Relaxed structures: P63/mmc C(0001) on I-42m Ag2BaGeS4(110)

15 cells of C(0001) on 2 of Ag2BaGeS4(110), with [5-4-10] along [1-1-1]; the film is strained by +2.1% and −3.6% in the plane and +0.0% along its normal. The learned potential PET-MAD placed the film on the substrate, for up to three pairs of terminations. DFT then relaxed up to 6 Å on each side of the interface, with the rest of the substrate held and the rest of the film rigid, and the same atoms of each slab alone.

The interface (Ag20Ba10C120Ge10S40), relaxed in r2SCAN+rVV10:
200
Lattice="6.2618 0 0 -2.2999 12.3105 0 0 0 50.4" pbc="T T F"
S 1.585 2.249 6.913
S 0.434 8.405 6.913
Ag 2.999 0.346 7.061
Ag 1.849 6.501 7.061
S 4.756 2.795 8.743
S 3.607 8.951 8.743
Ge 2.55 2.98 8.762
Ge 1.4 9.136 8.762
Ba -1.085 6.091 8.919
Ba -2.235 12.246 8.919
S 2.067 5.138 8.981
S 0.918 11.294 8.981
S 1.737 2.072 10.643
S 0.588 8.227 10.643
Ag 5.381 2.728 11.187
Ag 4.231 8.884 11.187
Ag 3.392 0.324 11.33
Ag 2.242 6.48 11.33
S 4.325 5.157 11.843
S 3.175 11.313 11.843
Ge 0 0 13.653
S 5.654 2.131 13.653
Ba 2.556 3.078 13.653
S 1.056 5.949 13.653
Ge -1.15 6.155 13.653
S 4.504 8.286 13.653
Ba 1.406 9.233 13.653
S -0.094 12.104 13.653
S 4.313 5.193 15.482
S 3.163 11.348 15.482
Ag 3.131 0 16.062
Ag -0.575 3.078 16.062
Ag 1.981 6.155 16.062
Ag -1.725 9.233 16.062
S 1.757 2.115 16.641
S 0.607 8.271 16.641
Ba 0 0 18.471
S 4.762 2.871 18.471
Ge 2.556 3.078 18.471
S 1.948 5.209 18.471
Ba -1.15 6.155 18.471
S 3.612 9.027 18.471
Ge 1.406 9.233 18.471
S 0.798 11.364 18.471
S 1.757 2.115 20.3
S 0.607 8.271 20.3
Ag 3.131 0 20.879
Ag -0.575 3.078 20.879
Ag 1.981 6.155 20.879
Ag -1.725 9.233 20.879
S 4.313 5.193 21.459
S 3.163 11.348 21.459
Ge 0 0 23.288
S 5.654 2.131 23.288
Ba 2.556 3.078 23.288
S 1.056 5.949 23.288
Ge -1.15 6.155 23.288
S 4.504 8.286 23.288
Ba 1.406 9.233 23.288
S -0.094 12.104 23.288
S 4.324 5.154 25.105
S 3.173 11.31 25.101
Ag 3.401 0.316 25.655
Ag 2.256 6.439 25.692
Ag 5.411 2.734 25.777
Ag 4.252 8.879 25.787
S 1.788 2.12 26.282
S 0.618 8.236 26.258
Ba -0.988 6.042 28.019
Ba -2.144 12.211 28.006
S 2.168 5.144 28.136
Ge 1.432 9.129 28.138
S 1.009 11.316 28.054
S 4.82 2.745 28.229
Ge 2.62 2.952 28.188
S 3.629 8.89 28.233
S 1.617 2.11 29.949
S 0.387 8.358 29.911
Ag 1.96 6.523 30.104
Ag 3.08 0.176 30.156
C 4.387 1.011 33.034
C 5.739 1.287 33.05
C -0.55 5.111 33.05
C 3.472 5.933 33.022
C 4.824 6.212 33.036
C 2.58 7.033 33.024
C 3.01 8.396 33.021
C 4.363 8.674 33.028
C 2.12 9.495 33.031
C -1.472 10.035 33.041
C 2.549 10.856 33.013
C 3.901 11.136 33.025
C 0.305 11.674 33.041
C 1.658 11.957 33.012
C 0.369 0.188 33.05
C 1.72 0.467 33.085
C 2.148 1.829 33.115
C 3.499 2.11 33.075
C -0.094 2.647 33.081
C 1.258 2.926 33.113
C 3.929 3.47 33.056
C 5.282 3.749 33.053
C 1.689 4.286 33.084
C 3.042 4.571 33.054
C 0.803 5.389 33.063
C 1.227 6.753 33.066
C -1.01 7.574 33.055
C 0.339 7.852 33.086
C 0.769 9.212 33.064
C -0.12 10.311 33.057
C 1.784 0.484 36.412
C 3.136 0.763 36.411
C 5.806 1.306 36.412
C 0.897 1.585 36.414
C 3.565 2.124 36.412
C 4.916 2.405 36.411
C 1.325 2.947 36.417
C 2.678 3.225 36.415
C 5.346 3.766 36.413
C 0.436 4.046 36.414
C 3.107 4.586 36.411
C 4.459 4.866 36.411
C 0.866 5.408 36.413
C 2.218 5.686 36.41
C 4.887 6.228 36.409
C -0.023 6.508 36.411
C 2.646 7.048 36.406
C 3.999 7.327 36.406
C 0.405 7.87 36.409
C 1.757 8.148 36.407
C 4.426 8.689 36.407
C -0.484 8.97 36.408
C 2.184 9.511 36.404
C 3.537 9.79 36.404
C -0.056 10.332 36.408
C 1.296 10.612 36.406
C 3.965 11.153 36.406
C -0.944 11.433 36.409
C 1.725 11.974 36.406
C 3.077 12.255 36.407
C 0.416 0.237 39.737
C 1.767 0.516 39.737
C 4.437 1.058 39.737
C 5.788 1.337 39.737
C 2.197 1.879 39.737
C 3.548 2.157 39.737
C -0.044 2.699 39.737
C 1.307 2.978 39.737
C 3.977 3.52 39.737
C 5.329 3.799 39.737
C 1.737 4.341 39.737
C 3.088 4.619 39.737
C -0.504 5.161 39.737
C 0.847 5.44 39.737
C 3.517 5.982 39.737
C 4.869 6.261 39.737
C 1.277 6.803 39.737
C 2.628 7.082 39.737
C -0.964 7.623 39.737
C 0.387 7.902 39.737
C 3.057 8.444 39.737
C 4.409 8.723 39.737
C 0.817 9.265 39.737
C 2.168 9.544 39.737
C -1.424 10.086 39.737
C -0.073 10.364 39.737
C 2.597 10.906 39.737
C 3.949 11.185 39.737
C 0.357 11.727 39.737
C 1.708 12.006 39.737
C 1.834 0.532 43.292
C 3.186 0.81 43.291
C 5.855 1.352 43.292
C 0.945 1.631 43.291
C 3.615 2.173 43.292
C 4.966 2.452 43.291
C 1.374 2.994 43.292
C 2.726 3.272 43.291
C 5.395 3.814 43.292
C 0.485 4.093 43.291
C 3.155 4.635 43.292
C 4.506 4.914 43.291
C 0.914 5.456 43.292
C 2.266 5.735 43.291
C 4.935 6.277 43.292
C 0.025 6.555 43.291
C 2.695 7.097 43.292
C 4.046 7.376 43.291
C 0.454 7.918 43.292
C 1.806 8.197 43.291
C 4.475 8.739 43.292
C -0.435 9.017 43.291
C 2.235 9.559 43.292
C 3.586 9.838 43.291
C -0.006 10.38 43.292
C 1.346 10.659 43.291
C 4.015 11.201 43.292
C -0.895 11.479 43.291
C 1.775 12.021 43.292
C 3.126 12.3 43.291
